Relaxed structures from a DFT study of C substituting for Si at the coherent interface of C54 TiSi2(001) with O-terminated α-quartz SiO2(0001)

They can include metastable forms and reference structures, such as a clean host or a free molecule. Learned potentials proposed many of the starting structures, and made any amorphous part.

A slab (CO36Si52Ti19, net moment 0.5 μB), relaxed in r2SCAN with the first 18 atoms held:
108
Lattice="7.1153 4.1324 0 -7.1577 4.1324 0 0 0 37.04" pbc="T T F"
Si -4.676 4.954 15.169
Si 0.068 4.98 15.175
Si 4.831 4.99 15.181
O -5.15 3.595 15.866
O -0.385 3.609 15.864
O 4.371 3.619 15.863
O 2.377 1.972 16.343
O -2.396 1.996 16.363
O -0.05 6.122 16.351
Ti -0.74 3.095 17.642
Ti 4.021 3.1 17.641
Ti 1.616 7.224 17.646
Si -3.191 1.908 17.869
Si 1.578 1.91 17.852
Si -0.834 6.043 17.862
Si -0.539 0.388 18.054
Si -2.941 4.523 18.057
Si 1.821 4.516 18.051
O -0.459 1.626 6.485
O -2.865 5.77 6.492
O 1.911 5.769 6.487
O -0.681 2.887 7.468
O 4.08 2.899 7.478
O 1.687 7.029 7.472
Si -0.055 1.503 8.045
Si 2.309 5.642 8.048
Si -2.456 5.643 8.05
O 1.453 1.464 8.557
O -0.946 5.593 8.555
O 3.815 5.599 8.565
O -0.905 0.632 9.107
O -3.307 4.776 9.114
O 1.454 4.773 9.105
Si -4.786 4.985 9.725
Si -0.023 4.981 9.72
Si 4.737 4.978 9.727
O -5.321 3.573 10.293
O -0.554 3.565 10.284
O 4.199 3.567 10.294
O -2.346 1.847 10.999
O 2.393 1.859 10.995
O 0.001 5.984 10.992
Si -1.417 3.039 11.551
Si 3.328 3.042 11.557
Si 0.926 7.175 11.555
O 0.027 0.055 12.184
O -2.357 4.19 12.172
O 2.397 4.196 12.186
O -0.421 2.547 12.727
O 4.316 2.539 12.734
O 1.92 6.68 12.73
Si 0.103 1.163 13.361
Si -2.299 5.29 13.355
Si 2.457 5.302 13.364
O 1.61 1.32 13.903
O -0.797 5.473 13.904
O 3.959 5.485 13.915
O -0.771 0.734 14.649
O -3.164 4.827 14.638
O 1.584 4.857 14.648
Ti -4.345 5.245 20.006
Ti 0.414 5.244 20.002
Ti 5.174 5.242 20.008
Si 0.425 2.507 20.053
Si -1.962 3.819 20.086
Si 2.795 3.821 20.091
Si -1.979 6.641 20.062
Si 2.779 6.634 20.061
Si 0.394 7.948 20.086
Ti 0.433 1.105 22.197
Si -1.908 2.484 22.192
Si 2.837 2.485 22.202
Si 0.38 3.848 22.173
Si -4.372 3.85 22.171
Si 5.146 3.855 22.183
Ti -1.963 5.241 22.204
Ti 2.787 5.242 22.219
Si 0.446 6.621 22.202
Si -0.788 1.768 24.326
Ti -3.138 3.181 24.295
Ti 1.607 3.185 24.319
Si -5.5 4.526 24.316
Si -0.721 4.59 24.323
Si 4.017 4.555 24.33
Si -3.196 5.911 24.34
Ti -0.79 7.294 24.328
Si 1.561 5.924 24.376
Si 1.688 1.758 26.368
Ti -0.783 3.201 26.428
Si -3.107 4.558 26.447
Si 3.934 5.934 26.404
Ti 4.015 3.161 26.505
Si 1.621 4.54 26.516
Si 6.376 4.552 26.453
Si -0.836 5.902 26.529
Ti 1.588 7.298 26.583
Si 0.397 2.11 28.316
Ti -1.954 1.13 28.516
Si -4.02 2.38 28.634
Si 2.792 3.901 28.594
Si -1.988 3.995 28.647
Ti -4.441 5.1 28.569
Ti 0.494 5.304 28.691
Si -1.703 6.763 28.666
C 1.527 7.324 28.899
Ti 0.16 0.113 29.766
Si 1.613 2.71 30.309
Si -0.769 2.761 30.387

A slab (O36Si53Ti19, net moment 1.6 μB), relaxed in r2SCAN with the first 18 atoms held:
108
Lattice="7.1153 4.1324 0 -7.1577 4.1324 0 0 0 37.04" pbc="T T F"
Si -4.676 4.954 15.169
Si 0.068 4.98 15.175
Si 4.831 4.99 15.181
O -5.15 3.595 15.866
O -0.385 3.609 15.864
O 4.371 3.619 15.863
O 2.377 1.972 16.343
O -2.396 1.996 16.363
O -0.05 6.122 16.351
Ti -0.74 3.095 17.642
Ti 4.021 3.1 17.641
Ti 1.616 7.224 17.646
Si -3.191 1.908 17.869
Si 1.578 1.91 17.852
Si -0.834 6.043 17.862
Si -0.539 0.388 18.054
Si -2.941 4.523 18.057
Si 1.821 4.516 18.051
O -0.459 1.627 6.483
O -2.865 5.767 6.489
O 1.908 5.769 6.484
O -0.682 2.888 7.466
O 4.078 2.896 7.474
O 1.685 7.029 7.469
Si -0.056 1.504 8.043
Si -2.458 5.641 8.048
Si 2.307 5.642 8.045
O 1.452 1.465 8.556
O -0.948 5.594 8.555
O 3.813 5.597 8.561
O -0.907 0.632 9.104
O -3.309 4.773 9.11
O 1.452 4.772 9.101
Si -4.787 4.984 9.723
Si -0.024 4.98 9.718
Si 4.734 4.978 9.723
O -5.324 3.572 10.29
O -0.555 3.564 10.282
O 4.196 3.567 10.292
O -2.349 1.847 10.996
O 2.395 1.856 10.994
O 0.001 5.981 10.991
Si -1.418 3.038 11.549
Si 3.328 3.041 11.556
Si 0.927 7.172 11.553
O 0.027 0.051 12.186
O -2.356 4.188 12.173
O 2.397 4.192 12.188
O -0.421 2.544 12.723
O 4.319 2.538 12.73
O 1.923 6.678 12.726
Si 0.103 1.161 13.36
Si -2.298 5.289 13.354
Si 2.457 5.3 13.364
O 1.61 1.32 13.903
O -0.797 5.472 13.903
O 3.959 5.484 13.914
O -0.771 0.734 14.65
O -3.164 4.828 14.638
O 1.584 4.859 14.649
Ti -4.346 5.245 20.005
Ti 0.413 5.244 20.002
Ti 5.174 5.243 20.007
Si -4.338 2.507 20.058
Si 0.424 2.508 20.05
Si -1.962 3.818 20.088
Si 2.797 3.819 20.087
Si -1.978 6.641 20.063
Si 0.396 7.949 20.084
Ti 0.431 1.112 22.195
Si -1.909 2.488 22.198
Si 2.838 2.49 22.195
Si -4.37 3.85 22.17
Si 0.379 3.849 22.175
Si 5.147 3.854 22.186
Ti -1.965 5.239 22.206
Ti 2.793 5.239 22.203
Si 0.441 6.622 22.196
Si -0.801 1.765 24.338
Ti -3.151 3.172 24.312
Ti 1.606 3.178 24.32
Si -5.505 4.57 24.3
Si -0.732 4.568 24.334
Si 4.023 4.575 24.335
Si -3.188 5.927 24.33
Si 1.558 5.897 24.323
Ti -0.788 7.297 24.336
Si 1.653 1.771 26.414
Si -3.137 4.587 26.436
Ti 1.626 7.299 26.42
Si -0.698 0.403 26.482
Ti -0.784 3.181 26.469
Ti 4.02 3.179 26.481
Si 1.632 4.57 26.487
Si -0.82 5.909 26.529
Si 3.943 5.927 26.472
Si 0.416 2.291 28.455
Ti -1.895 1.177 28.622
Si -4.264 2.526 28.615
Si -2.077 3.962 28.613
Si 2.854 4.034 28.586
Ti -4.392 5.272 28.629
Si 0.507 7.779 28.583
Ti 0.391 5.075 28.711
Si -1.925 6.602 28.679
Si 1.645 3.098 30.373
Ti 0.26 0.887 30.532
Si -0.782 3.171 30.502

A slab (CO36Si52Ti19, net moment 0.3 μB), relaxed in r2SCAN with the first 18 atoms held:
108
Lattice="7.1153 4.1324 0 -7.1577 4.1324 0 0 0 37.04" pbc="T T F"
Si -4.676 4.954 15.169
Si 0.068 4.98 15.175
Si 4.831 4.99 15.181
O -5.15 3.595 15.866
O -0.385 3.609 15.864
O 4.371 3.619 15.863
O 2.377 1.972 16.343
O -2.396 1.996 16.363
O -0.05 6.122 16.351
Ti -0.74 3.095 17.642
Ti 4.021 3.1 17.641
Ti 1.616 7.224 17.646
Si -3.191 1.908 17.869
Si 1.578 1.91 17.852
Si -0.834 6.043 17.862
Si -0.539 0.388 18.054
Si -2.941 4.523 18.057
Si 1.821 4.516 18.051
O -0.459 1.626 6.484
O -2.864 5.768 6.49
O 1.909 5.769 6.485
O -0.681 2.888 7.467
O 4.079 2.896 7.475
O 1.687 7.029 7.471
Si -0.055 1.504 8.044
Si -2.457 5.641 8.049
Si 2.308 5.641 8.046
O 1.453 1.466 8.556
O -0.947 5.594 8.555
O 3.814 5.596 8.562
O -0.905 0.633 9.105
O -3.309 4.774 9.111
O 1.453 4.772 9.104
Si -4.786 4.985 9.724
Si -0.024 4.98 9.719
Si 4.736 4.978 9.725
O -5.323 3.573 10.291
O -0.554 3.565 10.283
O 4.199 3.566 10.293
O -2.348 1.848 10.997
O 2.395 1.857 10.995
O 0.001 5.982 10.992
Si -1.418 3.038 11.55
Si 3.329 3.042 11.557
Si 0.926 7.173 11.554
O 0.027 0.053 12.186
O -2.356 4.189 12.173
O 2.397 4.194 12.187
O -0.422 2.545 12.725
O 4.318 2.538 12.732
O 1.922 6.679 12.728
Si 0.103 1.162 13.361
Si -2.298 5.289 13.355
Si 2.457 5.301 13.364
O 1.61 1.32 13.903
O -0.797 5.472 13.904
O 3.959 5.484 13.915
O -0.771 0.734 14.65
O -3.164 4.827 14.638
O 1.583 4.858 14.648
Ti -4.343 5.247 20.007
Ti 0.415 5.244 20.005
Ti 5.176 5.245 20.008
Si -4.335 2.51 20.061
Si 0.428 2.509 20.056
Si -1.962 3.819 20.087
Si 2.798 3.822 20.088
Si -1.976 6.644 20.064
Si 0.397 7.951 20.088
Ti 0.438 1.113 22.201
Si -1.903 2.489 22.197
Si 2.843 2.493 22.198
Si -4.372 3.856 22.175
Si 0.387 3.851 22.184
Si 5.151 3.856 22.181
Ti -1.961 5.24 22.208
Ti 2.796 5.244 22.207
Si 0.446 6.62 22.202
Si -0.799 1.778 24.336
Ti -3.149 3.175 24.303
Ti 1.614 3.174 24.332
Si -5.497 4.572 24.327
Si -0.73 4.566 24.343
Si 4.03 4.577 24.331
Si -3.19 5.919 24.323
Si 1.559 5.904 24.339
Ti -0.787 7.301 24.322
Si -3.159 4.557 26.436
Si 3.958 5.945 26.444
Si -0.679 0.423 26.466
Si 1.602 1.793 26.49
Ti -0.746 3.165 26.489
Ti 3.985 3.178 26.46
Si 1.613 4.54 26.497
Si -0.816 5.933 26.487
Ti 1.609 7.305 26.465
Si -1.953 4.264 28.502
Ti -1.973 1.204 28.581
Si 2.822 4.012 28.591
Si 2.83 6.544 28.61
Si -1.912 6.726 28.625
Si 0.335 7.902 28.628
Si 0.402 2.079 28.664
Ti -4.341 5.237 28.653
Ti 0.417 5.192 28.663
C -2.87 3.039 29.668
Ti -1.027 3.139 30.446
Si 1.568 3.187 30.369

A slab (CO36Si52Ti19), relaxed in r2SCAN with the first 18 atoms held:
108
Lattice="7.1153 4.1324 0 -7.1577 4.1324 0 0 0 37.04" pbc="T T F"
Si -4.676 4.954 15.169
Si 0.068 4.98 15.175
Si 4.831 4.99 15.181
O -5.15 3.595 15.866
O -0.385 3.609 15.864
O 4.371 3.619 15.863
O 2.377 1.972 16.343
O -2.396 1.996 16.363
O -0.05 6.122 16.351
Ti -0.74 3.095 17.642
Ti 4.021 3.1 17.641
Ti 1.616 7.224 17.646
Si -3.191 1.908 17.869
Si 1.578 1.91 17.852
Si -0.834 6.043 17.862
Si -0.539 0.388 18.054
Si -2.941 4.523 18.057
Si 1.821 4.516 18.051
O -0.459 1.628 6.485
O -2.863 5.767 6.49
O 1.909 5.77 6.486
O -0.681 2.889 7.469
O 4.079 2.896 7.475
O 1.687 7.029 7.473
Si -0.055 1.504 8.045
Si -2.456 5.641 8.049
Si 2.308 5.642 8.047
O 1.453 1.465 8.557
O -0.947 5.594 8.556
O 3.814 5.597 8.563
O -0.905 0.633 9.106
O -3.308 4.774 9.112
O 1.453 4.772 9.104
Si -4.786 4.985 9.725
Si -0.023 4.981 9.72
Si 4.736 4.978 9.725
O -5.322 3.573 10.292
O -0.554 3.565 10.284
O 4.199 3.567 10.294
O -2.348 1.848 10.997
O 2.395 1.857 10.995
O 0.001 5.983 10.993
Si -1.418 3.039 11.551
Si 3.329 3.042 11.557
Si 0.927 7.174 11.555
O 0.027 0.053 12.186
O -2.357 4.189 12.173
O 2.397 4.194 12.188
O -0.422 2.546 12.726
O 4.318 2.539 12.733
O 1.922 6.68 12.729
Si 0.103 1.162 13.361
Si -2.299 5.29 13.355
Si 2.457 5.301 13.364
O 1.61 1.321 13.904
O -0.797 5.472 13.904
O 3.959 5.485 13.915
O -3.164 4.827 14.638
O 1.584 4.858 14.649
O -0.771 0.734 14.65
Ti -4.343 5.244 20.009
Ti 0.413 5.244 20.002
Ti 5.173 5.243 20.01
Si -4.336 2.504 20.065
Si 0.424 2.503 20.051
Si -1.963 3.814 20.086
Si 2.794 3.822 20.091
Si -1.976 6.645 20.058
Si 0.395 7.949 20.085
Ti 0.443 1.104 22.2
Si -1.914 2.486 22.201
Si 2.85 2.489 22.202
Si -4.364 3.844 22.183
Si 0.389 3.845 22.159
Si 5.138 3.854 22.185
Ti -1.97 5.245 22.198
Ti 2.79 5.24 22.217
Si 0.447 6.622 22.199
Si -0.796 1.742 24.309
Ti -3.142 3.179 24.34
Ti 1.607 3.173 24.303
Si -5.496 4.528 24.335
Si -0.722 4.582 24.279
Si -3.197 5.908 24.348
Ti -0.79 7.298 24.323
Si 4.019 4.571 24.353
Si 1.564 5.93 24.364
Si 1.702 1.754 26.389
Ti -0.837 3.204 26.366
Si -0.793 5.885 26.444
Ti 4.007 3.168 26.509
Si 1.634 4.543 26.45
Si 6.416 4.525 26.46
Si -3.135 4.56 26.531
Si 3.926 5.931 26.499
Ti 1.604 7.299 26.596
Si 0.372 2.403 28.22
Ti -1.883 1.122 28.549
Si 2.733 3.938 28.611
Si -1.909 4.027 28.631
Ti 0.449 5.138 28.609
Si -1.737 6.579 28.57
Ti -4.411 5.34 28.675
Si 2.837 6.45 28.775
Si 0.353 8.02 28.912
C 1.49 2.972 29.649
Ti -0.024 1.913 30.482
Si -2.685 2.81 30.468
